Relaxed crystal structures

Cs3GaTe3 (P63/m), relaxed in r2SCAN:
{"group": "P6_3/m", "cell": {"a": 10.783, "c": 7.828}, "sites": [["Ga", "2c", "1/3", "2/3", 0.25], ["Te", "6h", 0.1135, 0.4183, 0.25], ["Cs", "6h", 0.3769, 0.2832, 0.25]]}

Rb3GaTe3 (P63/m), relaxed in r2SCAN:
{"group": "P6_3/m", "cell": {"a": 10.41, "c": 7.45}, "sites": [["Ga", "2c", "1/3", "2/3", 0.25], ["Te", "6h", 0.1053, 0.4099, 0.25], ["Rb", "6h", 0.3734, 0.2864, 0.25]]}

Sr3BP3 (P63/m), relaxed in r2SCAN:
{"group": "P6_3/m", "cell": {"a": 8.441, "c": 6.194}, "sites": [["B", "2c", "1/3", "2/3", 0.25], ["P", "6h", 0.1129, 0.4216, 0.25], ["Sr", "6h", 0.3673, 0.2821, 0.25]]}

Cs3InSe3 (P63/m), relaxed in r2SCAN:
{"group": "P6_3/m", "cell": {"a": 10.313, "c": 7.428}, "sites": [["In", "2c", "1/3", "2/3", 0.25], ["Se", "6h", 0.1031, 0.4119, 0.25], ["Cs", "6h", 0.3674, 0.282, 0.25]]}

La(OH)3 (P63/m), relaxed in PBEsol:
{"group": "P6_3/m", "cell": {"a": 6.494, "c": 3.79}, "sites": [["La", "2c", "1/3", "2/3", 0.25], ["O", "6h", 0.39, 0.0813, 0.25], ["H", "6h", 0.2785, 0.1405, 0.25]]}
